Relaxed structures from a DFT study of SiHI adsorbed on Si-terminated ZrSi2(021) (axes c < a < b)

They can include metastable forms and reference structures, such as a clean host or a free molecule. Learned potentials proposed many of the starting structures, and made any amorphous part.

A slab (HISi37Zr18), relaxed in rev-vdW-DF2 with the first 30 atoms held:
57
Lattice="9.9472 0 0 -3.7619 9.2084 0 0 0 25" pbc="T T F"
Si 2.498 0.55 6
Si 4.559 3.619 6
Si 6.621 6.689 6
Si 7.399 1.712 6.352
Si -0.487 4.781 6.352
Si 1.575 7.851 6.352
Zr 9.669 0.187 7.045
Zr 1.783 3.256 7.045
Zr 3.845 6.326 7.045
Zr 4.782 1.242 7.301
Zr 6.844 4.311 7.301
Zr -1.041 7.381 7.301
Si -0.833 2.787 7.994
Si 1.229 5.856 7.994
Si 3.291 8.926 7.994
Si 2.007 0.879 8.345
Si 4.068 3.949 8.345
Si 6.13 7.018 8.345
Si 5.917 2.707 9.291
Si -1.969 5.777 9.291
Si 0.093 8.846 9.291
Si 8.756 0.8 9.642
Si 0.871 3.869 9.642
Si 2.932 6.939 9.642
Zr 3.141 2.345 10.335
Zr 5.202 5.414 10.335
Zr -2.683 8.484 10.335
Zr 6.14 0.33 10.591
Zr 8.202 3.4 10.591
Zr 0.316 6.469 10.591
Si 0.513 1.885 11.266
Si 2.581 4.945 11.302
Si 4.639 8.039 11.261
Si 5.401 3.047 11.663
Si -2.495 6.141 11.664
Si -0.437 9.198 11.666
Si 7.221 1.831 12.623
Si -0.675 4.911 12.586
Si 1.393 7.972 12.584
Si 2.256 2.91 13.005
Si 4.351 6.046 12.975
Si -3.575 9.083 12.971
Zr 6.614 4.464 13.637
Zr -1.28 7.543 13.65
Zr 4.547 1.365 13.654
Zr -0.372 2.505 13.832
Zr 1.626 5.587 13.864
Zr 3.73 8.621 13.859
Si 3.846 4.199 14.447
Si 1.775 0.968 14.528
Si 5.954 7.176 14.524
Si -0.871 5.028 14.93
Si 1.208 8.104 14.923
Si 7.161 1.947 15.004
H 4.346 1.75 15.716
Si 5.256 3.055 15.887
I 5.203 3.216 18.355

A slab (HISi37Zr18), relaxed in rev-vdW-DF2 with the first 30 atoms held:
57
Lattice="9.9472 0 0 -3.7619 9.2084 0 0 0 25" pbc="T T F"
Si 2.498 0.55 6
Si 4.559 3.619 6
Si 6.621 6.689 6
Si 7.399 1.712 6.352
Si -0.487 4.781 6.352
Si 1.575 7.851 6.352
Zr 9.669 0.187 7.045
Zr 1.783 3.256 7.045
Zr 3.845 6.326 7.045
Zr 4.782 1.242 7.301
Zr 6.844 4.311 7.301
Zr -1.041 7.381 7.301
Si -0.833 2.787 7.994
Si 1.229 5.856 7.994
Si 3.291 8.926 7.994
Si 2.007 0.879 8.345
Si 4.068 3.949 8.345
Si 6.13 7.018 8.345
Si 5.917 2.707 9.291
Si -1.969 5.777 9.291
Si 0.093 8.846 9.291
Si 8.756 0.8 9.642
Si 0.871 3.869 9.642
Si 2.932 6.939 9.642
Zr 3.141 2.345 10.335
Zr 5.202 5.414 10.335
Zr -2.683 8.484 10.335
Zr 6.14 0.33 10.591
Zr 8.202 3.4 10.591
Zr 0.316 6.469 10.591
Si 0.511 1.886 11.278
Si 2.571 4.952 11.278
Si 4.632 8.025 11.293
Si 5.416 3.049 11.651
Si -2.483 6.122 11.668
Si -0.413 9.18 11.651
Si 7.234 1.832 12.59
Si -0.651 4.892 12.573
Si 1.401 7.958 12.59
Si 2.253 2.941 12.922
Si 4.324 6.052 13.012
Si -3.606 9.056 13.012
Zr 4.582 1.377 13.611
Zr 6.615 4.466 13.659
Zr -1.271 7.535 13.659
Zr -0.393 2.508 13.832
Zr 1.654 5.554 13.832
Zr 3.717 8.639 13.885
Si 1.899 1.033 14.477
Si 3.886 3.991 14.476
Si 5.936 7.149 14.566
Si 7.033 1.973 14.934
Si -0.848 5.024 14.908
Si 1.195 8.09 14.934
Si 2.774 2.591 16.085
H 1.82 3.234 17.046
I 4.415 1.49 17.666

A slab (HISi37Zr18), relaxed in rev-vdW-DF2 with the first 30 atoms held:
57
Lattice="9.9472 0 0 -3.7619 9.2084 0 0 0 25" pbc="T T F"
Si 2.498 0.55 6
Si 4.559 3.619 6
Si 6.621 6.689 6
Si 7.399 1.712 6.352
Si -0.487 4.781 6.352
Si 1.575 7.851 6.352
Zr 9.669 0.187 7.045
Zr 1.783 3.256 7.045
Zr 3.845 6.326 7.045
Zr 4.782 1.242 7.301
Zr 6.844 4.311 7.301
Zr -1.041 7.381 7.301
Si -0.833 2.787 7.994
Si 1.229 5.856 7.994
Si 3.291 8.926 7.994
Si 2.007 0.879 8.345
Si 4.068 3.949 8.345
Si 6.13 7.018 8.345
Si 5.917 2.707 9.291
Si -1.969 5.777 9.291
Si 0.093 8.846 9.291
Si 8.756 0.8 9.642
Si 0.871 3.869 9.642
Si 2.932 6.939 9.642
Zr 3.141 2.345 10.335
Zr 5.202 5.414 10.335
Zr -2.683 8.484 10.335
Zr 6.14 0.33 10.591
Zr 8.202 3.4 10.591
Zr 0.316 6.469 10.591
Si 4.637 8.037 11.25
Si 0.502 1.88 11.272
Si 2.563 4.955 11.264
Si -2.439 6.108 11.643
Si 5.431 3.028 11.651
Si -0.412 9.175 11.656
Si 7.255 1.813 12.587
Si -0.61 4.877 12.577
Si 1.417 7.942 12.584
Si 2.212 2.871 13.012
Si 4.356 6.066 12.961
Si -3.538 9.055 13.059
Zr 4.58 1.341 13.645
Zr 6.699 4.426 13.617
Zr -1.22 7.511 13.648
Zr 1.705 5.559 13.841
Zr 3.72 8.639 13.832
Zr -0.381 2.474 13.863
Si 4.034 3.979 14.213
Si 6.066 7.026 14.5
Si 1.841 0.985 14.579
Si 7.034 1.947 14.934
Si -0.823 5.017 14.913
Si 1.2 8.104 14.921
Si 4.503 7.581 16.186
I 3.183 5.154 16.562
H 5.15 7.569 17.545

A slab (HISi37Zr18), relaxed in rev-vdW-DF2 with the first 30 atoms held:
57
Lattice="9.9472 0 0 -3.7619 9.2084 0 0 0 25" pbc="T T F"
Si 2.498 0.55 6
Si 4.559 3.619 6
Si 6.621 6.689 6
Si 7.399 1.712 6.352
Si -0.487 4.781 6.352
Si 1.575 7.851 6.352
Zr 9.669 0.187 7.045
Zr 1.783 3.256 7.045
Zr 3.845 6.326 7.045
Zr 4.782 1.242 7.301
Zr 6.844 4.311 7.301
Zr -1.041 7.381 7.301
Si -0.833 2.787 7.994
Si 1.229 5.856 7.994
Si 3.291 8.926 7.994
Si 2.007 0.879 8.345
Si 4.068 3.949 8.345
Si 6.13 7.018 8.345
Si 5.917 2.707 9.291
Si -1.969 5.777 9.291
Si 0.093 8.846 9.291
Si 8.756 0.8 9.642
Si 0.871 3.869 9.642
Si 2.932 6.939 9.642
Zr 3.141 2.345 10.335
Zr 5.202 5.414 10.335
Zr -2.683 8.484 10.335
Zr 6.14 0.33 10.591
Zr 8.202 3.4 10.591
Zr 0.316 6.469 10.591
Si 0.515 1.89 11.256
Si 2.565 4.944 11.259
Si 4.622 8.023 11.275
Si -2.453 6.105 11.642
Si -0.406 9.184 11.64
Si 5.418 3.032 11.66
Si 7.262 1.793 12.643
Si -0.645 4.896 12.6
Si 1.438 7.961 12.582
Si 2.288 2.946 13.001
Si 4.278 5.958 12.998
Si -3.559 9.132 12.965
Zr 4.526 1.372 13.608
Zr 6.628 4.443 13.615
Zr -1.212 7.541 13.619
Zr -0.336 2.485 13.843
Zr 1.667 5.555 13.849
Zr 3.757 8.613 13.879
Si 6.099 7.038 14.222
Si 1.882 0.988 14.477
Si 3.865 4.055 14.56
Si -0.847 5.029 14.948
Si 1.215 8.094 14.919
Si 6.762 2.046 15.025
Si 8.704 1.303 16.017
I 5.049 7.611 16.537
H 8.49 1.361 17.5

A slab (HISi37Zr18), relaxed in rev-vdW-DF2 with the first 30 atoms held:
57
Lattice="9.9472 0 0 -3.7619 9.2084 0 0 0 25" pbc="T T F"
Si 2.498 0.55 6
Si 4.559 3.619 6
Si 6.621 6.689 6
Si 7.399 1.712 6.352
Si -0.487 4.781 6.352
Si 1.575 7.851 6.352
Zr 9.669 0.187 7.045
Zr 1.783 3.256 7.045
Zr 3.845 6.326 7.045
Zr 4.782 1.242 7.301
Zr 6.844 4.311 7.301
Zr -1.041 7.381 7.301
Si -0.833 2.787 7.994
Si 1.229 5.856 7.994
Si 3.291 8.926 7.994
Si 2.007 0.879 8.345
Si 4.068 3.949 8.345
Si 6.13 7.018 8.345
Si 5.917 2.707 9.291
Si -1.969 5.777 9.291
Si 0.093 8.846 9.291
Si 8.756 0.8 9.642
Si 0.871 3.869 9.642
Si 2.932 6.939 9.642
Zr 3.141 2.345 10.335
Zr 5.202 5.414 10.335
Zr -2.683 8.484 10.335
Zr 6.14 0.33 10.591
Zr 8.202 3.4 10.591
Zr 0.316 6.469 10.591
Si 0.508 1.879 11.281
Si 2.567 4.949 11.276
Si 4.643 8.013 11.304
Si 5.386 3.049 11.653
Si -2.487 6.127 11.658
Si -0.416 9.2 11.654
Si 7.213 1.829 12.586
Si -0.684 4.908 12.644
Si 1.422 7.968 12.577
Si 2.245 2.937 12.984
Si 4.319 5.993 13.012
Si -3.542 9.106 12.985
Zr 4.547 1.401 13.641
Zr 6.607 4.46 13.616
Zr -1.242 7.572 13.594
Zr -0.4 2.485 13.856
Zr 1.667 5.566 13.888
Zr 3.72 8.647 13.871
Si 1.823 1.014 14.525
Si 3.848 4.052 14.527
Si 5.923 7.138 14.487
Si 7.028 1.976 14.933
Si 1.207 8.105 14.908
Si -0.86 4.996 15.023
Si 7.098 5.867 16.121
H -2.2 6.965 16.905
I 6.065 4.458 17.95
